Relaxed surfaces of CMn2Os3 (P-6m2)

Miller indices refer to the conventional cell with roughly a = 2.7 Å, c = 11.0 Å. A slab's termination, or an adsorbate's site, needn't be the most stable one. Unless it was free, the lattice is the bulk crystal's, which may come from another functional.

A (0001) slab (4 C, 8 Mn and 12 Os atoms), relaxed in r2SCAN with the first 8 atoms held:
24
Lattice="4.7274 0 0 0 5.4643 0 0 0 23.3641" pbc="T T F"
C 1.556 0.058 10.616
C 3.92 1.308 10.616
C 1.556 2.79 10.616
C 3.92 4.04 10.616
Mn 2.368 1.393 11.88
Mn 0.004 2.706 11.88
Mn 2.368 4.125 11.88
Mn 0.004 5.438 11.88
Os 1.591 0.003 7.333
Os 3.954 1.363 7.333
Os 1.591 2.735 7.333
Os 3.954 4.095 7.333
Mn 2.367 1.4 9.345
Mn 0.004 2.698 9.345
Mn 2.367 4.133 9.345
Mn 0.004 5.43 9.345
Os 1.595 0.013 14.008
Os 3.959 1.353 14.008
Os 1.595 2.745 14.008
Os 3.959 4.086 14.008
Os 2.384 1.374 16.076
Os 0.02 2.724 16.076
Os 2.384 4.106 16.076
Os 0.02 5.457 16.076

A (10-10) slab (12 C, 24 Mn and 36 Os atoms), relaxed in r2SCAN with the first 24 atoms held:
72
Lattice="5.4643 0 0 2.7322 11.1167 0 0 0 27.0143" pbc="T T F"
C 0.058 0 11.917
C 2.79 0 11.917
Os 2.747 3.426 11.938
Os 5.479 3.426 11.938
Os 2.747 7.691 11.938
Os 5.479 7.691 11.938
Mn 1.393 1.264 12.729
Mn 4.125 1.264 12.729
Os 1.372 5.558 12.733
Os 4.104 5.558 12.733
Mn 4.125 9.852 12.729
Mn 6.857 9.852 12.729
C 1.308 0 14.281
C 4.04 0 14.281
Os 1.351 3.426 14.302
Os 4.083 3.426 14.302
Os 4.083 7.691 14.302
Os 6.815 7.691 14.302
Mn 2.706 1.264 15.093
Mn 5.438 1.264 15.093
Os 2.726 5.558 15.097
Os 5.459 5.558 15.097
Mn 2.706 9.852 15.093
Mn 5.438 9.852 15.093
C 2.718 0.092 7.297
C 5.45 0.092 7.297
Os 2.745 3.422 7.356
Os 5.477 3.422 7.356
Os 2.697 7.658 7.351
Os 5.429 7.658 7.351
Mn 4.151 9.883 7.807
Mn 6.884 9.883 7.807
Mn 1.396 1.226 7.934
Mn 4.129 1.226 7.934
Os 1.377 5.539 7.976
Os 4.109 5.539 7.976
C 1.313 0.014 9.512
C 4.045 0.014 9.512
Os 4.061 7.687 9.54
Os 6.793 7.687 9.54
Os 1.355 3.422 9.556
Os 4.087 3.422 9.556
Mn 2.731 1.258 10.347
Mn 5.463 1.258 10.347
Mn 2.729 9.848 10.331
Mn 5.461 9.848 10.331
Os 2.725 5.562 10.357
Os 5.457 5.562 10.357
C 0.078 0 16.647
C 2.81 0 16.647
Os 2.74 3.42 16.695
Os 5.473 3.42 16.695
Os 2.74 7.697 16.695
Os 5.472 7.697 16.695
Mn 1.419 1.255 17.434
Mn 4.152 1.255 17.434
Os 1.367 5.558 17.439
Os 4.099 5.558 17.439
Mn 4.152 9.862 17.433
Mn 6.884 9.862 17.433
Os 1.345 3.474 19.016
Os 4.077 3.474 19.016
Os 4.077 7.643 19.016
Os 6.809 7.643 19.016
C 1.342 0 19.197
C 4.074 0 19.197
Mn 2.748 1.373 19.734
Mn 5.48 1.373 19.734
Os 2.731 5.558 19.743
Os 5.463 5.558 19.743
Mn 2.748 9.743 19.733
Mn 5.48 9.743 19.733

A (10-12) slab (12 C, 24 Mn and 36 Os atoms), relaxed in r2SCAN with the first 24 atoms held:
72
Lattice="5.4643 0 0 2.7322 12.0801 0 0 0 26.6158" pbc="T T F"
C 2.79 9.621 11.54
C 5.523 9.621 11.54
Mn 4.125 8.14 11.793
Mn 6.857 8.14 11.793
Os 2.726 3.262 12.291
Os 5.459 3.262 12.291
Os 1.351 5.535 12.394
Os 4.083 5.535 12.394
Mn 4.125 10.467 12.782
Mn 6.857 10.467 12.782
Os 2.747 0.685 12.9
Os 5.479 0.685 12.9
C 4.04 8.696 13.716
C 6.772 8.696 13.716
Mn 2.706 7.215 13.968
Mn 5.438 7.215 13.968
Os 1.372 2.337 14.466
Os 4.104 2.337 14.466
Os 2.747 4.61 14.569
Os 5.479 4.61 14.569
Mn 2.706 9.542 14.957
Mn 5.438 9.542 14.957
Os 4.083 11.84 15.075
Os 6.815 11.84 15.075
C 2.719 11.143 7.219
C 5.451 11.143 7.219
Mn 4.148 9.901 7.531
Mn 6.88 9.901 7.531
Os 2.745 5.135 8.009
Os 5.477 5.135 8.009
Mn 1.442 0.245 8.115
Mn 4.174 0.245 8.115
Os 4.113 7.362 8.139
Os 6.845 7.362 8.139
Os 2.724 2.5 8.615
Os 5.456 2.5 8.615
C 4.065 10.511 9.343
C 6.797 10.511 9.343
Mn 2.737 9.059 9.651
Mn 5.469 9.059 9.651
Os 1.386 4.201 10.094
Os 4.118 4.201 10.094
Os 2.762 6.453 10.183
Os 5.494 6.453 10.183
Mn 2.719 11.412 10.557
Mn 5.451 11.412 10.557
Os 1.346 1.638 10.695
Os 4.079 1.638 10.695
C 2.801 7.774 15.91
C 5.534 7.774 15.91
Mn 4.126 6.302 16.173
Mn 6.858 6.302 16.173
Os 2.727 1.411 16.657
Os 5.459 1.411 16.657
Os 1.343 3.676 16.766
Os 4.075 3.676 16.766
Mn 4.135 8.65 17.155
Mn 6.867 8.65 17.155
Os 2.736 10.917 17.257
Os 5.468 10.917 17.257
Mn 2.727 5.341 18.283
Mn 5.459 5.341 18.283
C 4.055 6.785 18.285
C 6.787 6.785 18.285
Os 1.365 0.514 18.779
Os 4.097 0.514 18.779
Os 2.735 2.723 18.833
Os 5.468 2.723 18.833
Mn 2.716 7.858 19.333
Mn 5.448 7.858 19.333
Os 4.066 10.061 19.35
Os 6.798 10.061 19.35
